Relaxed surfaces of Sc2H2S (P-3m1)

Miller indices refer to the conventional cell with roughly a = 3.5 Å, c = 5.9 Å. A slab's termination, or an adsorbate's site, needn't be the most stable one. Unless it was free, the lattice is the bulk crystal's, which may come from another functional.

A (01-11) slab (12 H, 6 S and 12 Sc atoms), relaxed in r2SCAN:
30
Lattice="3.5122 0 0 -1.7561 6.5754 0 0 0 29.955" pbc="T T F"
H 1.756 3.642 7.465
S 1.756 6.572 8.039
Sc -0.001 4.669 8.182
Sc 1.756 1.881 8.488
H 0 2.859 9.01
H 0 5.114 10.148
Sc 1.755 6.097 10.736
S 1.756 1.404 10.946
Sc 0.001 3.321 11.12
H 1.756 4.313 11.717
H 1.756 6.505 12.83
Sc 1.756 0.902 13.47
S 0 2.815 13.637
Sc 1.756 4.732 13.779
H 0 5.699 14.414
H 1.756 1.336 15.541
Sc 0 2.303 16.176
S 1.756 4.22 16.318
Sc 0 6.133 16.485
H 0 0.53 17.125
H 0 2.722 18.239
Sc 1.755 3.714 18.836
S 0 5.631 19.009
Sc 0.001 0.939 19.219
H 1.757 1.922 19.807
H 1.756 4.176 20.945
Sc 0 5.154 21.467
Sc 1.757 2.366 21.773
S 0 0.463 21.916
H 0 3.393 22.49
